Relaxed structures: Cmmm Nb5B6(010) on I23 Bi12GeO20(100)

10 cells of Nb5B6(010) on 1 of Bi12GeO20(100), with [10-3] along [001]; the film is strained by +1.5% and −3.1% in the plane and +0.6% along its normal. The learned potential PET-MAD placed the film on the substrate, for up to three pairs of terminations. DFT then relaxed up to 6 Å on each side of the interface, with the rest of the substrate held and the rest of the film rigid, and the same atoms of each slab alone.

The interface (120 B, 48 Bi, 4 Ge, 100 Nb and 80 O atoms), relaxed in r2SCAN+rVV10:
352
Lattice="10.1127 0 0 0 10.1127 0 0 0 56" pbc="T T F"
O 8.972 1.001 6.81
O 1.145 9.11 6.814
Ge 0.001 0 7.649
Bi 8.149 2.859 7.647
Bi 1.971 7.251 7.642
O 6.221 2.245 7.705
O 3.896 7.87 7.712
Bi 1.538 3.21 8.029
Bi 8.581 6.895 8.029
O 3.36 2.311 8.215
O 6.755 7.786 8.214
O 0.919 1.095 8.72
O 9.195 9.016 8.719
O 7.653 5.002 8.877
O 2.462 5.104 8.876
Bi 6.803 0.087 9.34
Bi 4.951 3.212 9.29
Bi 5.166 6.891 9.293
Bi 3.314 10.018 9.341
O 8.195 2.045 9.624
O 1.918 8.063 9.621
O 0.509 3.506 9.962
O 9.601 6.607 9.963
O 5.13 1.319 10.209
O 4.985 8.787 10.211
Bi 9.955 1.7 10.891
O 3.253 3.267 10.915
Bi 2.003 4.959 10.936
Bi 8.112 5.151 10.938
O 6.859 6.84 10.917
Bi 0.159 8.413 10.889
O 2.491 0.169 11.291
O 7.625 9.943 11.29
O 6.146 4.064 11.701
O 3.967 6.046 11.697
Bi 3.286 1.825 12.54
Bi 6.827 8.288 12.54
O 8.764 2.557 12.569
O 1.349 7.556 12.569
Ge 5.056 5.056 12.692
Bi 6.827 1.825 12.844
O 1.349 2.557 12.814
O 8.764 7.556 12.814
Bi 3.286 8.288 12.844
O 4.033 4.033 13.715
O 6.079 6.079 13.715
O 7.613 0.123 14.04
O 2.5 9.99 14.04
Bi 0.152 1.771 14.517
Bi 8.288 4.904 14.462
Bi 1.825 5.208 14.462
Bi 9.961 8.342 14.517
O 7.036 3.077 14.671
O 3.077 7.036 14.671
O 4.934 1.349 15.192
O 9.99 3.708 15.248
O 0.123 6.405 15.248
O 5.179 8.764 15.192
O 1.98 1.98 15.768
O 8.133 8.133 15.768
Bi 5.208 3.286 15.923
Bi 4.904 6.827 15.923
Bi 3.231 0.152 15.977
Bi 6.881 9.961 15.977
O 2.557 4.934 16.399
O 7.556 5.179 16.399
O 9.09 1.023 16.725
O 1.023 9.09 16.725
O 6.405 2.5 17.625
Bi 1.771 3.231 17.596
Bi 8.342 6.881 17.596
O 3.708 7.613 17.625
Ge 0 0 17.748
O 3.708 2.5 17.871
Bi 8.342 3.231 17.9
Bi 1.771 6.881 17.9
O 6.405 7.613 17.871
O 1.023 1.023 18.771
O 9.09 9.09 18.771
O 7.556 4.934 19.097
O 2.557 5.179 19.097
Bi 6.881 0.152 19.519
Bi 3.231 9.961 19.519
Bi 4.904 3.286 19.573
Bi 5.208 6.827 19.573
O 8.133 1.98 19.728
O 1.98 8.133 19.728
O 0.123 3.708 20.248
O 9.99 6.405 20.248
O 5.179 1.349 20.305
O 4.934 8.764 20.305
O 3.077 3.077 20.825
O 7.036 7.036 20.825
Bi 9.961 1.771 20.979
Bi 1.825 4.904 21.034
Bi 8.288 5.208 21.034
Bi 0.152 8.342 20.979
O 2.395 0.238 21.377
O 7.47 10.043 21.52
O 4.297 6.125 21.823
O 5.876 3.717 21.866
O 1.269 7.53 22.545
Bi 3.463 8.113 22.568
Bi 6.627 1.657 22.724
O 8.528 2.445 22.664
Bi 2.997 1.786 22.751
O 1.144 2.716 22.796
Bi 7.307 8.17 22.796
Ge 5.154 4.978 22.885
O 5.489 8.822 23.429
O 6.616 5.721 23.571
O 3.905 4.332 23.94
O 9.08 9.735 23.952
O 1.814 0.407 24.147
O 9.247 6.536 24.083
O 3.148 7.234 24.468
Bi 0.001 1.422 24.631
Bi 8.368 4.79 24.814
Bi 0.289 8.21 24.827
Bi 2.158 5.345 24.957
Bi 3.444 9.421 25.762
Bi 5.419 6.836 25.972
Bi 6.729 0.339 26.111
Bi 5.645 3.396 26.178
O 0.269 0.28 26.637
O 8.156 5.81 26.643
O 3.45 5.944 26.628
O 9.309 3.118 26.703
O 1.996 3.858 26.705
O 1.062 6.712 26.651
O 9.069 8.162 26.683
O 3.013 1.191 26.782
Nb 9.633 6.608 28.001
Nb 2.575 7.382 28.047
Nb 8.834 9.553 28.039
Nb 1.605 0.468 28.102
Nb 0.57 3.492 28.073
Nb 3.487 4.483 28.118
Nb 4.532 1.466 28.181
Nb 7.816 2.511 28.162
Nb 6.766 5.506 28.191
Nb 5.634 8.578 28.229
B 6.686 0.504 29.039
B 9.72 1.48 29.099
B 2.604 2.478 29.136
B 5.658 3.486 29.052
B 8.712 4.518 29.107
B 1.578 5.483 29.114
B 4.651 6.515 29.056
B 7.642 7.556 29.067
B 0.652 8.555 29.061
B 3.627 9.528 29.052
B 1.105 7.027 29.941
B 7.191 9.087 29.949
B 3.122 0.953 30.018
B 6.17 1.992 29.968
B 9.21 2.999 30.014
B 2.11 3.983 30.018
B 5.143 5.003 29.961
B 8.196 6.043 29.996
B 4.13 8.026 29.971
B 0.1 10.076 29.983
Nb 9.194 8.052 30.746
Nb 8.175 0.978 30.784
Nb 1.103 1.973 30.809
Nb 4.156 2.99 30.791
Nb 7.166 4.005 30.778
Nb 0.095 5.018 30.798
Nb 3.133 6.018 30.778
Nb 6.158 7.033 30.782
Nb 2.122 9.045 30.771
Nb 5.157 10.073 30.77
Nb 3.131 0.968 32.624
Nb 6.163 1.975 32.627
Nb 9.194 2.987 32.625
Nb 2.117 4.007 32.63
Nb 5.151 5.011 32.626
Nb 8.182 6.028 32.623
Nb 1.108 7.036 32.62
Nb 4.142 8.043 32.622
Nb 7.174 9.056 32.618
Nb 0.096 10.063 32.623
B 8.184 0.967 33.374
B 1.105 1.978 33.374
B 4.139 2.989 33.374
B 7.173 4.001 33.374
B 0.094 5.012 33.374
B 3.128 6.023 33.374
B 6.162 7.034 33.374
B 9.196 8.046 33.374
B 2.117 9.057 33.374
B 5.151 10.068 33.374
B 1.612 0.463 34.34
B 4.646 1.474 34.34
B 7.68 2.485 34.34
B 0.601 3.497 34.34
B 3.635 4.508 34.34
B 6.669 5.519 34.34
B 9.702 6.53 34.34
B 2.623 7.542 34.34
B 5.657 8.553 34.34
B 8.691 9.564 34.34
Nb 6.669 0.463 35.244
Nb 9.703 1.474 35.244
Nb 2.624 2.486 35.244
Nb 5.658 3.497 35.244
Nb 8.692 4.508 35.244
Nb 1.613 5.52 35.244
Nb 4.647 6.531 35.244
Nb 7.68 7.542 35.244
Nb 0.602 8.553 35.244
Nb 3.635 9.565 35.244
B 1.612 0.463 36.149
B 4.646 1.474 36.149
B 7.68 2.485 36.149
B 0.601 3.496 36.149
B 3.635 4.508 36.149
B 6.668 5.519 36.149
B 9.702 6.53 36.149
B 2.623 7.541 36.149
B 5.657 8.553 36.149
B 8.691 9.564 36.149
B 8.184 0.968 37.116
B 1.105 1.979 37.116
B 4.139 2.99 37.116
B 7.173 4.002 37.116
B 0.094 5.013 37.116
B 3.128 6.024 37.116
B 6.162 7.035 37.116
B 9.196 8.047 37.116
B 2.117 9.058 37.116
B 5.151 10.069 37.116
Nb 3.127 0.968 37.864
Nb 6.161 1.979 37.864
Nb 9.195 2.99 37.864
Nb 2.116 4.002 37.864
Nb 5.15 5.013 37.864
Nb 8.184 6.024 37.864
Nb 1.105 7.035 37.864
Nb 4.139 8.047 37.864
Nb 7.173 9.058 37.864
Nb 0.094 10.069 37.864
Nb 8.183 0.969 39.69
Nb 1.104 1.98 39.69
Nb 4.138 2.991 39.69
Nb 7.172 4.002 39.69
Nb 0.093 5.014 39.69
Nb 3.127 6.025 39.69
Nb 6.161 7.036 39.69
Nb 9.195 8.047 39.69
Nb 2.116 9.059 39.69
Nb 5.149 10.07 39.69
B 3.128 0.968 40.447
B 6.162 1.979 40.447
B 9.195 2.99 40.447
B 2.116 4.001 40.447
B 5.15 5.013 40.447
B 8.184 6.024 40.447
B 1.105 7.035 40.447
B 4.139 8.046 40.447
B 7.173 9.058 40.447
B 0.094 10.069 40.447
B 6.668 0.463 41.488
B 9.701 1.474 41.488
B 2.622 2.485 41.488
B 5.656 3.496 41.488
B 8.69 4.508 41.488
B 1.611 5.519 41.488
B 4.645 6.53 41.488
B 7.679 7.541 41.488
B 0.6 8.553 41.488
B 3.634 9.564 41.488
Nb 1.611 0.462 42.244
Nb 4.644 1.473 42.244
Nb 7.678 2.484 42.244
Nb 0.599 3.496 42.244
Nb 3.633 4.507 42.244
Nb 6.667 5.518 42.244
Nb 9.701 6.529 42.244
Nb 2.622 7.541 42.244
Nb 5.656 8.552 42.244
Nb 8.69 9.563 42.244
Nb 6.667 0.462 44.071
Nb 9.7 1.474 44.071
Nb 2.622 2.485 44.071
Nb 5.655 3.496 44.071
Nb 8.689 4.508 44.071
Nb 1.61 5.519 44.071
Nb 4.644 6.53 44.071
Nb 7.678 7.541 44.071
Nb 0.599 8.553 44.071
Nb 3.633 9.564 44.071
B 1.61 0.462 44.814
B 4.644 1.474 44.814
B 7.678 2.485 44.814
B 0.599 3.496 44.814
B 3.633 4.507 44.814
B 6.667 5.519 44.814
B 9.7 6.53 44.814
B 2.622 7.541 44.814
B 5.655 8.552 44.814
B 8.689 9.564 44.814
B 8.183 0.969 45.773
B 1.104 1.98 45.773
B 4.138 2.991 45.773
B 7.172 4.003 45.773
B 0.093 5.014 45.773
B 3.127 6.025 45.773
B 6.16 7.037 45.773
B 9.194 8.048 45.773
B 2.115 9.059 45.773
B 5.149 10.07 45.773
Nb 3.128 0.968 46.673
Nb 6.162 1.98 46.673
Nb 9.196 2.991 46.673
Nb 2.117 4.002 46.673
Nb 5.151 5.014 46.673
Nb 8.184 6.025 46.673
Nb 1.105 7.036 46.673
Nb 4.139 8.047 46.673
Nb 7.173 9.059 46.673
Nb 0.094 10.07 46.673
B 8.183 0.969 47.575
B 1.104 1.98 47.575
B 4.138 2.992 47.575
B 7.172 4.003 47.575
B 0.093 5.014 47.575
B 3.127 6.026 47.575
B 6.16 7.037 47.575
B 9.194 8.048 47.575
B 2.115 9.059 47.575
B 5.149 10.071 47.575
B 1.609 0.461 48.532
B 4.643 1.472 48.532
B 7.677 2.483 48.532
B 0.598 3.495 48.532
B 3.631 4.506 48.532
B 6.665 5.517 48.532
B 9.699 6.529 48.532
B 2.62 7.54 48.532
B 5.654 8.551 48.532
B 8.688 9.562 48.532
Nb 6.666 0.463 49.238
Nb 9.7 1.474 49.238
Nb 2.621 2.485 49.238
Nb 5.655 3.496 49.238
Nb 8.689 4.508 49.238
Nb 1.61 5.519 49.238
Nb 4.644 6.53 49.238
Nb 7.678 7.541 49.238
Nb 0.599 8.553 49.238
Nb 3.632 9.564 49.238

The strained slab of Cmmm Nb5B6(010) alone (120 B and 100 Nb atoms), relaxed in r2SCAN+rVV10:
220
Lattice="10.1127 0 0 0 10.1127 0 0 0 34.56" pbc="T T F"
Nb 1.424 0.501 6.766
Nb 4.459 1.513 6.766
Nb 7.491 2.524 6.767
Nb 0.414 3.535 6.766
Nb 3.447 4.547 6.766
Nb 6.48 5.557 6.766
Nb 9.515 6.57 6.766
Nb 2.436 7.58 6.767
Nb 5.47 8.591 6.766
Nb 8.504 9.602 6.766
B 6.481 0.501 7.521
B 9.515 1.513 7.521
B 2.436 2.524 7.52
B 5.47 3.535 7.521
B 8.504 4.547 7.52
B 1.425 5.558 7.521
B 4.458 6.569 7.521
B 7.492 7.58 7.52
B 0.413 8.592 7.521
B 3.447 9.603 7.52
B 2.941 1.007 8.487
B 5.975 2.018 8.489
B 9.009 3.03 8.488
B 1.93 4.041 8.488
B 4.964 5.052 8.489
B 7.998 6.064 8.487
B 0.919 7.075 8.489
B 3.953 8.086 8.488
B 6.987 9.097 8.488
B 10.02 10.109 8.489
Nb 7.998 1.007 9.286
Nb 0.919 2.018 9.286
Nb 3.953 3.03 9.286
Nb 6.987 4.041 9.286
Nb 10.02 5.052 9.286
Nb 2.941 6.064 9.286
Nb 5.975 7.075 9.286
Nb 9.009 8.086 9.286
Nb 1.93 9.097 9.286
Nb 4.964 10.108 9.286
Nb 2.942 1.007 11.14
Nb 5.975 2.018 11.14
Nb 9.009 3.03 11.14
Nb 1.93 4.041 11.14
Nb 4.964 5.052 11.14
Nb 7.998 6.064 11.14
Nb 0.919 7.075 11.14
Nb 3.953 8.086 11.14
Nb 6.987 9.097 11.14
Nb 10.02 10.109 11.14
B 7.997 1.007 11.883
B 0.918 2.018 11.883
B 3.952 3.029 11.883
B 6.986 4.04 11.883
B 10.02 5.052 11.883
B 2.941 6.063 11.883
B 5.975 7.074 11.883
B 9.008 8.086 11.883
B 1.93 9.097 11.883
B 4.963 10.108 11.883
B 1.425 0.503 12.85
B 4.459 1.514 12.85
B 7.493 2.525 12.85
B 0.414 3.537 12.85
B 3.447 4.548 12.85
B 6.481 5.559 12.85
B 9.515 6.57 12.85
B 2.436 7.582 12.85
B 5.47 8.593 12.85
B 8.504 9.604 12.85
Nb 6.482 0.503 13.754
Nb 9.516 1.514 13.754
Nb 2.437 2.526 13.754
Nb 5.471 3.537 13.754
Nb 8.505 4.548 13.754
Nb 1.426 5.559 13.754
Nb 4.46 6.571 13.754
Nb 7.493 7.582 13.754
Nb 0.414 8.593 13.754
Nb 3.448 9.604 13.754
B 1.425 0.502 14.659
B 4.459 1.514 14.659
B 7.493 2.525 14.659
B 0.414 3.536 14.659
B 3.447 4.548 14.659
B 6.481 5.559 14.659
B 9.515 6.57 14.659
B 2.436 7.581 14.659
B 5.47 8.593 14.659
B 8.504 9.604 14.659
B 7.997 1.008 15.626
B 0.918 2.019 15.626
B 3.952 3.03 15.626
B 6.986 4.042 15.626
B 10.02 5.053 15.626
B 2.941 6.064 15.626
B 5.975 7.075 15.626
B 9.009 8.087 15.626
B 1.93 9.098 15.626
B 4.963 10.109 15.626
Nb 2.94 1.008 16.373
Nb 5.974 2.019 16.373
Nb 9.008 3.03 16.373
Nb 1.929 4.042 16.373
Nb 4.963 5.053 16.373
Nb 7.997 6.064 16.373
Nb 0.918 7.075 16.373
Nb 3.952 8.087 16.373
Nb 6.985 9.098 16.373
Nb 10.019 10.109 16.373
Nb 7.996 1.008 18.2
Nb 0.917 2.02 18.2
Nb 3.951 3.031 18.2
Nb 6.985 4.042 18.2
Nb 10.019 5.053 18.2
Nb 2.94 6.065 18.2
Nb 5.974 7.076 18.2
Nb 9.007 8.087 18.2
Nb 1.929 9.099 18.2
Nb 4.962 10.11 18.2
B 2.941 1.008 18.956
B 5.974 2.019 18.956
B 9.008 3.03 18.956
B 1.929 4.041 18.956
B 4.963 5.053 18.956
B 7.997 6.064 18.956
B 0.918 7.075 18.956
B 3.952 8.086 18.956
B 6.986 9.098 18.956
B 10.02 10.109 18.956
B 6.48 0.502 19.997
B 9.514 1.514 19.997
B 2.435 2.525 19.997
B 5.469 3.536 19.997
B 8.503 4.548 19.997
B 1.424 5.559 19.997
B 4.458 6.57 19.997
B 7.492 7.581 19.997
B 0.413 8.593 19.997
B 3.447 9.604 19.997
Nb 1.423 0.502 20.753
Nb 4.457 1.513 20.753
Nb 7.491 2.524 20.753
Nb 0.412 3.536 20.753
Nb 3.446 4.547 20.753
Nb 6.48 5.558 20.753
Nb 9.514 6.569 20.753
Nb 2.435 7.581 20.753
Nb 5.469 8.592 20.753
Nb 8.502 9.603 20.753
Nb 6.479 0.502 22.58
Nb 9.513 1.514 22.58
Nb 2.434 2.525 22.58
Nb 5.468 3.536 22.58
Nb 8.502 4.547 22.58
Nb 1.423 5.559 22.58
Nb 4.457 6.57 22.58
Nb 7.491 7.581 22.58
Nb 0.412 8.592 22.58
Nb 3.446 9.604 22.58
B 1.423 0.502 23.324
B 4.457 1.513 23.324
B 7.491 2.525 23.324
B 0.412 3.536 23.324
B 3.446 4.547 23.324
B 6.479 5.558 23.324
B 9.513 6.57 23.324
B 2.434 7.581 23.324
B 5.468 8.592 23.324
B 8.502 9.604 23.324
B 7.996 1.009 24.283
B 0.917 2.02 24.283
B 3.951 3.031 24.283
B 6.985 4.043 24.283
B 10.018 5.054 24.283
B 2.94 6.065 24.283
B 5.973 7.077 24.283
B 9.007 8.088 24.283
B 1.928 9.099 24.283
B 4.962 10.11 24.283
Nb 2.941 1.008 25.182
Nb 5.975 2.02 25.182
Nb 9.008 3.031 25.182
Nb 1.93 4.042 25.182
Nb 4.963 5.053 25.182
Nb 7.997 6.065 25.182
Nb 0.918 7.076 25.182
Nb 3.952 8.087 25.182
Nb 6.986 9.098 25.182
Nb 10.02 10.11 25.182
B 7.996 1.009 26.084
B 0.917 2.02 26.084
B 3.951 3.032 26.084
B 6.985 4.043 26.084
B 10.018 5.054 26.084
B 2.939 6.065 26.084
B 5.973 7.077 26.084
B 9.007 8.088 26.084
B 1.928 9.099 26.084
B 4.962 10.111 26.084
B 1.422 0.501 27.042
B 4.456 1.512 27.042
B 7.49 2.523 27.042
B 0.411 3.535 27.042
B 3.444 4.546 27.042
B 6.478 5.557 27.042
B 9.512 6.568 27.042
B 2.433 7.58 27.042
B 5.467 8.591 27.042
B 8.501 9.602 27.042
Nb 6.479 0.502 27.747
Nb 9.513 1.514 27.747
Nb 2.434 2.525 27.747
Nb 5.468 3.536 27.747
Nb 8.502 4.547 27.747
Nb 1.423 5.559 27.747
Nb 4.457 6.57 27.747
Nb 7.49 7.581 27.747
Nb 0.412 8.592 27.747
Nb 3.445 9.604 27.747

The interface (120 B, 48 Bi, 4 Ge, 100 Nb and 80 O atoms), relaxed in r2SCAN+rVV10:
352
Lattice="10.1127 0 0 0 10.1127 0 0 0 56" pbc="T T F"
O 3.459 5.045 6.771
O 6.66 5.066 6.774
Bi 5 3.392 7.228
Bi 5.116 6.715 7.228
Bi 6.849 0.262 7.273
Bi 3.261 9.844 7.276
O 7.903 2.098 7.597
O 2.202 8.006 7.592
O 0.222 3.726 7.728
O 9.889 6.387 7.728
O 5.136 1.267 7.918
O 4.972 8.838 7.924
Bi 1.959 4.95 8.274
Bi 8.158 5.164 8.28
Bi 9.818 1.906 8.54
O 3.146 3.088 8.476
O 6.968 7.024 8.48
Bi 0.289 8.207 8.541
O 2.481 0.173 9.142
O 7.629 9.938 9.141
O 5.867 3.922 9.24
O 4.243 6.187 9.238
Bi 3.268 1.909 10.274
O 8.792 2.553 10.314
Ge 5.055 5.056 10.337
O 1.318 7.559 10.312
Bi 6.843 8.205 10.274
Bi 6.854 1.759 10.577
O 1.328 2.568 10.56
O 8.782 7.541 10.564
Bi 3.256 8.353 10.577
O 3.977 4.139 11.366
O 6.13 5.974 11.37
O 7.649 0.158 11.801
O 2.467 9.956 11.799
Bi 0.152 1.771 12.238
Bi 8.288 4.904 12.184
Bi 1.825 5.208 12.184
Bi 9.961 8.342 12.238
O 7.036 3.077 12.393
O 3.077 7.036 12.393
O 4.934 1.349 12.913
O 5.179 8.764 12.913
O 9.99 3.708 12.97
O 0.123 6.405 12.97
O 1.98 1.98 13.49
O 8.133 8.133 13.49
Bi 5.208 3.286 13.645
Bi 4.904 6.827 13.645
Bi 3.231 0.152 13.699
Bi 6.881 9.961 13.699
O 2.557 4.934 14.121
O 7.556 5.179 14.121
O 9.09 1.023 14.447
O 1.023 9.09 14.447
O 6.405 2.5 15.347
Bi 1.771 3.231 15.317
Bi 8.342 6.881 15.317
O 3.708 7.613 15.347
Ge 0 0 15.469
O 3.708 2.5 15.592
Bi 8.342 3.231 15.622
Bi 1.771 6.881 15.622
O 6.405 7.613 15.592
O 1.023 1.023 16.493
O 9.09 9.09 16.493
O 7.556 4.934 16.818
O 2.557 5.179 16.818
Bi 6.881 0.152 17.24
Bi 3.231 9.961 17.24
Bi 4.904 3.286 17.294
Bi 5.208 6.827 17.294
O 8.133 1.98 17.449
O 1.98 8.133 17.449
O 5.179 1.349 18.026
O 0.123 3.708 17.969
O 9.99 6.405 17.969
O 4.934 8.764 18.026
O 3.077 3.077 18.546
O 7.036 7.036 18.546
Bi 9.961 1.771 18.701
Bi 0.152 8.342 18.701
Bi 1.825 4.904 18.755
Bi 8.288 5.208 18.755
O 2.5 0.123 19.177
O 7.613 9.99 19.177
O 6.079 4.033 19.503
O 4.033 6.079 19.503
Bi 3.286 1.825 20.374
O 8.764 2.557 20.403
O 1.349 7.556 20.403
Bi 6.827 8.288 20.374
Ge 5.056 5.056 20.526
O 1.349 2.557 20.648
O 8.764 7.556 20.648
Bi 6.827 1.825 20.678
Bi 3.286 8.288 20.678
O 5.98 6.158 21.575
O 4.192 4.034 21.703
O 7.569 0.167 21.878
O 2.563 9.968 21.895
Bi 1.747 5.265 22.235
Bi 0.102 1.7 22.312
O 3.104 6.965 22.44
O 6.932 3.03 22.514
Bi 8.224 4.924 22.527
Bi 9.857 8.299 22.511
O 0.071 6.306 23.073
O 5.203 8.713 23.129
O 4.811 1.325 23.18
O 9.981 3.618 23.19
Bi 5.006 6.682 23.532
O 8.029 8.12 23.584
O 1.894 1.774 23.739
Bi 5.138 3.331 23.662
Bi 6.995 9.937 23.878
Bi 3.262 10.101 23.882
O 2.609 4.668 24.045
O 6.954 5.254 24.105
O 9.214 0.834 24.286
O 0.871 8.72 24.665
Bi 1.47 3.309 25.157
Ge 10.084 9.958 25.432
Bi 9.599 6.265 26.127
O 3.355 3.008 26.301
Bi 8.219 3.172 26.267
Bi 6.314 7.188 26.419
O 0.942 0.799 26.61
O 8.781 9.699 26.643
O 3.582 9.708 26.739
O 5.87 0.803 26.777
O 2.824 6.718 26.816
Nb 5.192 9.433 28.042
Nb 2.356 0.139 28.083
Nb 9.418 1.08 28.143
Nb 1.431 7.149 28.144
Nb 6.295 2.028 28.158
Nb 3.272 3.131 28.163
Nb 4.172 6.267 28.174
Nb 8.45 8.308 28.159
Nb 0.231 4.169 28.274
Nb 7.322 5.184 28.27
B 5.301 4.179 29.019
B 6.321 7.25 29.04
B 7.361 0.146 29.099
B 1.261 2.18 29.074
B 8.358 3.145 29.072
B 2.249 5.135 29.111
B 9.356 6.215 29.06
B 0.331 9.202 29.076
B 4.245 1.187 29.155
B 3.326 8.25 29.154
B 6.835 8.749 29.938
B 0.772 0.638 29.986
B 7.847 1.652 30.003
B 4.8 2.685 30.023
B 8.855 4.683 30.016
B 5.799 5.716 30.002
B 2.784 6.706 30.045
B 9.882 7.71 29.979
B 3.794 9.756 30.03
B 1.767 3.658 30.058
Nb 5.823 0.644 30.798
Nb 2.775 1.647 30.83
Nb 9.853 2.66 30.816
Nb 6.835 3.672 30.788
Nb 3.799 4.692 30.804
Nb 0.75 5.697 30.805
Nb 7.846 6.715 30.788
Nb 4.834 7.744 30.795
Nb 1.776 8.731 30.809
Nb 8.862 9.742 30.791
Nb 0.758 0.638 32.649
Nb 7.844 1.652 32.645
Nb 4.811 2.665 32.643
Nb 8.854 4.687 32.642
Nb 5.826 5.701 32.637
Nb 2.79 6.711 32.647
Nb 9.862 7.723 32.646
Nb 6.838 8.733 32.647
Nb 1.774 3.678 32.65
Nb 3.804 9.745 32.651
B 5.821 0.643 33.394
B 2.787 1.654 33.394
B 9.866 2.666 33.394
B 6.832 3.677 33.394
B 3.798 4.688 33.394
B 0.765 5.7 33.394
B 7.843 6.711 33.394
B 4.81 7.722 33.394
B 1.776 8.733 33.394
B 8.855 9.745 33.394
B 2.283 0.136 34.361
B 9.361 1.147 34.361
B 6.328 2.159 34.361
B 3.294 3.17 34.361
B 0.26 4.181 34.361
B 7.339 5.192 34.361
B 4.305 6.204 34.361
B 1.271 7.215 34.361
B 8.35 8.226 34.361
B 5.316 9.237 34.361
Nb 7.34 0.136 35.265
Nb 4.306 1.147 35.265
Nb 1.272 2.158 35.265
Nb 8.351 3.169 35.265
Nb 5.317 4.181 35.265
Nb 2.283 5.192 35.265
Nb 9.362 6.203 35.265
Nb 6.328 7.215 35.265
Nb 3.295 8.226 35.265
Nb 0.261 9.237 35.265
B 2.283 0.136 36.17
B 9.361 1.147 36.17
B 6.328 2.159 36.17
B 3.294 3.17 36.17
B 0.26 4.181 36.17
B 7.339 5.192 36.17
B 4.305 6.204 36.17
B 1.271 7.215 36.17
B 8.35 8.226 36.17
B 5.316 9.238 36.17
B 5.821 0.642 37.137
B 2.787 1.653 37.137
B 9.866 2.665 37.137
B 6.832 3.676 37.137
B 3.799 4.687 37.137
B 0.765 5.699 37.137
B 7.843 6.71 37.137
B 4.81 7.721 37.137
B 1.776 8.732 37.137
B 8.855 9.744 37.137
Nb 0.764 0.642 37.884
Nb 7.843 1.653 37.884
Nb 4.809 2.665 37.884
Nb 1.775 3.676 37.884
Nb 8.854 4.687 37.884
Nb 5.82 5.699 37.884
Nb 2.787 6.71 37.884
Nb 9.866 7.721 37.884
Nb 6.832 8.732 37.884
Nb 3.798 9.744 37.884
Nb 5.82 0.642 39.711
Nb 2.786 1.653 39.711
Nb 9.865 2.664 39.711
Nb 6.831 3.675 39.711
Nb 3.797 4.687 39.711
Nb 0.763 5.698 39.711
Nb 7.842 6.709 39.711
Nb 4.809 7.72 39.711
Nb 1.775 8.732 39.711
Nb 8.854 9.743 39.711
B 0.764 0.642 40.467
B 7.843 1.654 40.467
B 4.809 2.665 40.467
B 1.776 3.676 40.467
B 8.854 4.688 40.467
B 5.821 5.699 40.467
B 2.787 6.71 40.467
B 9.866 7.721 40.467
B 6.832 8.733 40.467
B 3.798 9.744 40.467
B 7.338 0.136 41.508
B 4.304 1.147 41.508
B 1.27 2.159 41.508
B 8.349 3.17 41.508
B 5.315 4.181 41.508
B 2.281 5.192 41.508
B 9.36 6.204 41.508
B 6.327 7.215 41.508
B 3.293 8.226 41.508
B 0.259 9.238 41.508
Nb 2.281 0.137 42.264
Nb 9.36 1.148 42.264
Nb 6.326 2.159 42.264
Nb 3.292 3.171 42.264
Nb 0.259 4.182 42.264
Nb 7.337 5.193 42.264
Nb 4.303 6.205 42.264
Nb 1.27 7.216 42.264
Nb 8.349 8.227 42.264
Nb 5.315 9.238 42.264
Nb 7.337 0.136 44.091
Nb 4.303 1.148 44.091
Nb 1.269 2.159 44.091
Nb 8.348 3.17 44.091
Nb 5.314 4.181 44.091
Nb 2.281 5.193 44.091
Nb 9.36 6.204 44.091
Nb 6.326 7.215 44.091
Nb 3.292 8.226 44.091
Nb 0.258 9.238 44.091
B 2.281 0.137 44.834
B 9.36 1.148 44.834
B 6.326 2.159 44.834
B 3.292 3.17 44.834
B 0.258 4.182 44.834
B 7.337 5.193 44.834
B 4.303 6.204 44.834
B 1.269 7.215 44.834
B 8.348 8.227 44.834
B 5.314 9.238 44.834
B 5.82 0.641 45.794
B 2.786 1.652 45.794
B 9.865 2.663 45.794
B 6.831 3.675 45.794
B 3.797 4.686 45.794
B 0.763 5.697 45.794
B 7.842 6.709 45.794
B 4.808 7.72 45.794
B 1.775 8.731 45.794
B 8.854 9.742 45.794
Nb 0.765 0.642 46.693
Nb 7.843 1.653 46.693
Nb 4.81 2.664 46.693
Nb 1.776 3.675 46.693
Nb 8.855 4.687 46.693
Nb 5.821 5.698 46.693
Nb 2.787 6.709 46.693
Nb 9.866 7.72 46.693
Nb 6.832 8.732 46.693
Nb 3.798 9.743 46.693
B 5.82 0.641 47.595
B 2.786 1.652 47.595
B 9.865 2.663 47.595
B 6.831 3.675 47.595
B 3.797 4.686 47.595
B 0.763 5.697 47.595
B 7.842 6.708 47.595
B 4.808 7.72 47.595
B 1.775 8.731 47.595
B 8.853 9.742 47.595
B 2.279 0.138 48.553
B 9.358 1.149 48.553
B 6.325 2.16 48.553
B 3.291 3.172 48.553
B 0.257 4.183 48.553
B 7.336 5.194 48.553
B 4.302 6.206 48.553
B 1.268 7.217 48.553
B 8.347 8.228 48.553
B 5.313 9.239 48.553
Nb 7.337 0.136 49.258
Nb 4.303 1.147 49.258
Nb 1.269 2.159 49.258
Nb 8.348 3.17 49.258
Nb 5.314 4.181 49.258
Nb 2.28 5.193 49.258
Nb 9.359 6.204 49.258
Nb 6.325 7.215 49.258
Nb 3.292 8.226 49.258
Nb 0.258 9.238 49.258
